Relaxed structures: I4/mcm Fe2B(101) on P4/mmm Ba2Nb5O9(001)

4 cells of Fe2B(101) on 4 of Ba2Nb5O9(001), with [1-1-1] along [100]; the film is strained by +3.5% and +0.0% in the plane and −1.9% along its normal. The learned potential PET-MAD placed the film on the substrate, for up to three pairs of terminations. DFT then relaxed up to 6 Å on each side of the interface, with the rest of the substrate held and the rest of the film rigid, and the same atoms of each slab alone.

The interface (28 B, 8 Ba, 56 Fe, 20 Nb and 36 O atoms), relaxed in r2SCAN+rVV10:
148
Lattice="4.1681 0 0 0 16.6722 0 0 0 35.84" pbc="T T F"
O 2.078 2.077 6.826
O 2.078 6.245 6.826
O 2.078 10.414 6.826
O 2.078 14.582 6.826
Ba 0.007 4.166 6.958
Ba 0.007 8.334 6.958
Ba 0.007 12.502 6.958
Ba 0.007 16.671 6.958
Nb 2.084 2.082 8.804
O 4.167 2.082 8.787
O 2.086 4.165 8.787
Nb 2.084 6.25 8.804
O 4.167 6.25 8.787
O 2.086 8.332 8.787
Nb 2.084 10.418 8.804
O 4.167 10.418 8.787
O 2.086 12.501 8.787
Nb 2.084 14.586 8.804
O 4.167 14.586 8.787
O 2.086 16.669 8.787
O 2.082 2.081 10.778
O 2.082 6.249 10.778
O 2.082 10.417 10.778
O 2.082 14.585 10.778
Ba 0.001 -0.001 10.927
Ba 0.001 4.167 10.927
Ba 0.001 8.335 10.927
Ba 0.001 12.503 10.927
O 2.099 0.002 12.69
O 4.157 14.562 12.735
O 0.035 2.112 12.773
O 2.07 8.32 12.846
O 4.129 10.4 12.815
O 2.043 12.48 12.809
Nb 2.122 2.095 12.94
O 2.132 4.172 12.855
O 0.013 6.25 12.855
Nb 2.076 14.566 12.922
Nb 2.093 6.242 13.009
Nb 2.036 10.398 12.98
Nb 2.114 0 14.789
O 0.031 16.657 14.833
Nb 0.074 2.066 14.913
Nb 4.093 10.407 14.938
Nb 2.012 12.482 14.937
O 4.09 12.493 14.937
Nb 4.154 14.573 14.861
O 0.082 4.145 15.026
Nb 2.152 4.152 15.005
Nb 0.034 6.232 14.998
Nb 2.04 8.332 14.986
O 4.122 8.322 15.002
O 2.13 16.591 16.783
O 0.206 1.891 16.934
O 0.043 14.675 16.871
O 2.41 4.062 17.032
O 4.162 6.317 17.043
O 2.057 8.311 17.019
O 3.835 10.496 16.989
O 1.804 12.496 16.991
Nb 2.163 14.622 17.213
Nb 1.659 10.398 17.323
Nb 2.342 1.891 17.382
Nb 2.064 6.135 17.415
Fe 0.154 0.055 18.945
Fe 3.164 4.157 18.944
Fe 1.293 12.601 18.942
Fe 2.225 8.377 18.963
Fe 0.084 6.71 19.265
Fe 3.409 10.923 19.304
B 2.244 0.537 19.372
B 1.105 4.728 19.36
B 0.162 8.873 19.368
B 3.356 13.108 19.4
Fe 1.059 2.577 19.486
Fe 2.238 15.048 19.539
Fe 3.163 2.036 20.523
Fe 2.17 6.198 20.473
Fe 1.259 10.356 20.458
Fe 0.164 14.53 20.543
B 2.094 3.971 20.781
B 1.122 8.104 20.766
B 0.155 12.28 20.777
B 3.214 16.465 20.799
Fe 1.105 0.318 21.107
Fe 0.015 4.495 21.116
Fe 3.217 8.643 21.097
Fe 2.224 12.815 21.111
Fe 1.149 2.549 22.131
Fe 0.124 6.71 22.109
Fe 3.284 10.866 22.113
Fe 2.228 15.045 22.145
B 3.246 3.061 22.445
B 2.218 7.231 22.421
B 1.2 11.399 22.409
B 0.144 15.57 22.445
Fe 1.18 9.199 22.648
Fe 3.248 0.864 22.669
Fe 2.193 5.033 22.652
Fe 0.147 13.35 22.671
Fe 1.172 0.302 23.746
Fe 0.121 4.472 23.741
Fe 3.261 8.634 23.737
Fe 2.226 12.798 23.745
B 0.126 2.241 24.014
B 3.252 6.409 24.014
B 2.209 10.577 24.014
B 1.167 14.745 24.014
Fe 2.213 2.792 24.278
Fe 1.171 6.959 24.278
Fe 0.129 11.128 24.278
Fe 3.255 15.296 24.278
Fe 3.271 0.839 25.343
Fe 2.229 5.007 25.343
Fe 1.187 9.175 25.343
Fe 0.145 13.343 25.343
B 1.191 1.389 25.607
B 0.149 5.557 25.607
B 3.275 9.725 25.607
B 2.233 13.893 25.607
Fe 0.155 3.332 25.872
Fe 3.281 7.5 25.872
Fe 2.239 11.668 25.872
Fe 1.197 15.836 25.872
Fe 2.25 2.762 26.936
Fe 1.208 6.93 26.936
Fe 0.166 11.098 26.936
Fe 3.292 15.267 26.936
B 2.256 0.537 27.201
B 1.214 4.705 27.201
B 0.172 8.873 27.201
B 3.298 13.041 27.201
Fe 0.176 1.087 27.465
Fe 3.302 5.255 27.465
Fe 2.26 9.423 27.465
Fe 1.218 13.591 27.465
Fe 0.191 3.303 28.53
Fe 3.317 7.471 28.53
Fe 2.275 11.639 28.53
Fe 1.233 15.807 28.53
B 2.279 3.853 28.794
B 1.237 8.021 28.794
B 0.195 12.189 28.794
B 3.321 16.357 28.794
Fe 2.285 1.627 29.058
Fe 1.243 5.795 29.058
Fe 0.201 9.963 29.058
Fe 3.327 14.132 29.058

The strained slab of I4/mcm Fe2B(101) alone (28 B and 56 Fe atoms), relaxed in r2SCAN+rVV10:
84
Lattice="4.1681 0 0 0 16.6722 0 0 0 24" pbc="T T F"
Fe 0.198 0.049 6.969
Fe 3.324 4.216 6.969
Fe 2.282 8.385 6.969
Fe 1.24 12.553 6.969
B 2.291 0.508 7.334
B 1.249 4.676 7.334
B 0.207 8.844 7.334
B 3.333 13.012 7.334
Fe 1.211 2.544 7.377
Fe 0.169 6.712 7.377
Fe 3.295 10.88 7.377
Fe 2.253 15.048 7.377
Fe 3.288 1.993 8.467
Fe 2.246 6.161 8.467
Fe 1.204 10.329 8.467
Fe 0.162 14.497 8.467
B 2.194 3.912 8.784
B 1.152 8.08 8.784
B 0.11 12.248 8.784
B 3.236 16.416 8.784
Fe 1.153 0.291 9.095
Fe 0.111 4.459 9.095
Fe 3.237 8.627 9.095
Fe 2.195 12.795 9.095
Fe 1.197 2.505 10.111
Fe 0.155 6.673 10.111
Fe 3.281 10.841 10.111
Fe 2.239 15.009 10.111
B 3.281 3.043 10.395
B 2.239 7.212 10.395
B 1.197 11.38 10.395
B 0.155 15.548 10.395
Fe 3.284 0.838 10.652
Fe 2.242 5.006 10.652
Fe 1.2 9.174 10.652
Fe 0.158 13.342 10.652
Fe 1.205 0.263 11.727
Fe 0.163 4.431 11.727
Fe 3.289 8.599 11.727
Fe 2.247 12.767 11.727
B 0.162 2.209 12
B 3.288 6.377 12
B 2.246 10.545 12
B 1.204 14.713 12
Fe 2.249 2.759 12.264
Fe 1.208 6.927 12.264
Fe 0.165 11.095 12.264
Fe 3.292 15.263 12.264
Fe 3.307 0.806 13.329
Fe 2.265 4.974 13.329
Fe 1.223 9.142 13.329
Fe 0.181 13.31 13.329
B 1.227 1.357 13.593
B 0.185 5.524 13.593
B 3.311 9.693 13.593
B 2.269 13.861 13.593
Fe 0.191 3.299 13.858
Fe 3.317 7.467 13.858
Fe 2.275 11.635 13.858
Fe 1.233 15.803 13.858
Fe 2.286 2.73 14.922
Fe 1.244 6.898 14.922
Fe 0.202 11.066 14.922
Fe 3.328 15.234 14.922
B 2.292 0.504 15.187
B 1.25 4.672 15.187
B 0.208 8.84 15.187
B 3.334 13.008 15.187
Fe 0.212 1.055 15.451
Fe 3.338 5.223 15.451
Fe 2.296 9.391 15.451
Fe 1.254 13.559 15.451
Fe 0.227 3.27 16.516
Fe 3.353 7.438 16.516
Fe 2.311 11.606 16.516
Fe 1.269 15.774 16.516
B 2.315 3.82 16.78
B 1.273 7.988 16.78
B 0.231 12.156 16.78
B 3.357 16.324 16.78
Fe 2.321 1.595 17.045
Fe 1.279 5.763 17.045
Fe 0.237 9.931 17.045
Fe 3.363 14.099 17.045

The interface (28 B, 8 Ba, 56 Fe, 20 Nb and 36 O atoms), relaxed in r2SCAN+rVV10:
148
Lattice="4.1681 0 0 0 16.6722 0 0 0 35.84" pbc="T T F"
O 2.082 0.002 6.584
O 0.001 2.089 6.586
O 2.082 4.17 6.584
O 0.001 6.257 6.586
O 2.082 8.338 6.584
O 0.001 10.425 6.586
O 2.082 12.506 6.584
O 0.001 14.593 6.586
Nb 2.091 2.091 6.701
Nb 2.091 6.259 6.701
Nb 2.091 10.427 6.701
Nb 2.091 14.595 6.701
Nb 0.001 2.083 8.64
Nb 2.087 4.161 8.641
Nb 0.001 6.251 8.64
Nb 2.087 8.329 8.641
Nb 0.001 10.419 8.64
Nb 2.087 12.497 8.641
Nb 0.001 14.588 8.64
Nb 2.087 16.665 8.641
O 0.002 -0.001 8.747
O 0.002 4.167 8.747
O 0.002 8.335 8.747
O 0.002 12.503 8.747
Nb 2.086 2.085 10.699
Nb 2.086 6.253 10.699
Nb 2.086 10.421 10.699
Nb 2.086 14.589 10.699
O 2.084 0 10.811
O 0 2.084 10.811
O 2.084 4.168 10.811
O 0 6.252 10.811
O 2.084 8.336 10.811
O 0 10.42 10.811
O 2.084 12.504 10.811
O 0 14.588 10.811
Ba 4.158 4.156 12.729
Ba 0.013 8.331 12.739
Ba 4.153 16.661 12.743
O 2 2.072 12.798
O 2.156 6.266 12.79
Ba 0.01 12.505 12.752
O 2.145 10.444 12.853
O 2.053 14.573 12.854
O 4.058 2.066 14.747
O 0.077 6.236 14.732
Nb 2.044 2.057 14.798
O 2.059 4.165 14.754
Nb 2.069 6.221 14.788
O 2.123 8.345 14.776
O 0.086 10.415 14.818
Nb 2.136 10.411 14.843
O 2.112 12.502 14.841
Nb 2.075 14.581 14.85
O 4.126 14.582 14.822
O 2.045 16.658 14.791
O 2.316 6.278 16.64
O 1.814 2.095 16.664
Ba 0.07 8.316 16.739
Ba 4.018 4.097 16.807
O 2.284 10.409 16.799
Ba 0.082 12.48 16.787
O 1.952 14.613 16.802
Ba 4.12 16.636 16.812
Fe 2.59 10.5 19.106
Fe 1.735 14.669 19.103
Fe 0.714 2.151 19.311
Fe 3.697 6.348 19.356
B 2.787 2.65 19.642
B 1.581 6.821 19.649
B 0.517 10.955 19.595
B 3.796 15.129 19.594
Fe 2.726 0.519 19.722
Fe 1.633 4.685 19.735
Fe 3.696 12.991 19.73
Fe 0.532 8.818 19.758
Fe 1.609 12.443 20.72
Fe 0.628 16.616 20.74
Fe 3.733 4.135 20.777
Fe 2.635 8.289 20.767
B 1.536 10.226 21.017
B 0.58 14.379 21.011
B 3.719 1.869 21.105
B 2.584 6.043 21.121
Fe 3.606 10.754 21.34
Fe 2.643 14.908 21.326
Fe 1.634 2.42 21.413
Fe 0.516 6.601 21.448
Fe 2.69 0.449 22.404
Fe 1.623 4.633 22.425
Fe 0.571 8.825 22.412
Fe 3.719 12.968 22.391
B 0.603 0.996 22.691
B 3.707 5.167 22.717
B 2.664 9.339 22.698
B 1.64 13.5 22.672
Fe 1.614 11.298 22.916
Fe 0.597 15.454 22.917
Fe 3.724 2.959 22.955
Fe 2.656 7.139 22.96
Fe 1.641 2.388 24.029
Fe 0.585 6.564 24.038
Fe 3.706 10.736 24.019
Fe 2.677 14.895 24.013
B 1.627 0.17 24.294
B 0.585 4.338 24.294
B 3.711 8.506 24.294
B 2.669 12.674 24.294
Fe 3.714 0.72 24.559
Fe 2.672 4.888 24.559
Fe 1.631 9.056 24.559
Fe 0.589 13.224 24.559
Fe 3.73 2.936 25.623
Fe 2.688 7.104 25.623
Fe 1.646 11.272 25.623
Fe 0.604 15.44 25.623
B 1.65 3.486 25.888
B 0.608 7.654 25.888
B 3.734 11.822 25.888
B 2.692 15.99 25.888
Fe 1.656 1.26 26.152
Fe 0.614 5.428 26.152
Fe 3.74 9.597 26.152
Fe 2.698 13.765 26.152
Fe 3.751 0.691 27.217
Fe 2.709 4.859 27.217
Fe 1.667 9.027 27.217
Fe 0.625 13.195 27.217
B 2.715 2.634 27.481
B 1.673 6.802 27.481
B 0.631 10.97 27.481
B 3.757 15.138 27.481
Fe 0.635 3.184 27.746
Fe 3.761 7.352 27.746
Fe 2.719 11.52 27.746
Fe 1.677 15.688 27.746
Fe 1.692 1.231 28.81
Fe 0.65 5.399 28.81
Fe 3.776 9.568 28.81
Fe 2.734 13.736 28.81
B 3.78 1.782 29.075
B 2.738 5.95 29.075
B 1.696 10.118 29.075
B 0.654 14.286 29.075
Fe 2.744 3.724 29.339
Fe 1.702 7.892 29.339
Fe 0.66 12.06 29.339
Fe 3.786 16.228 29.339
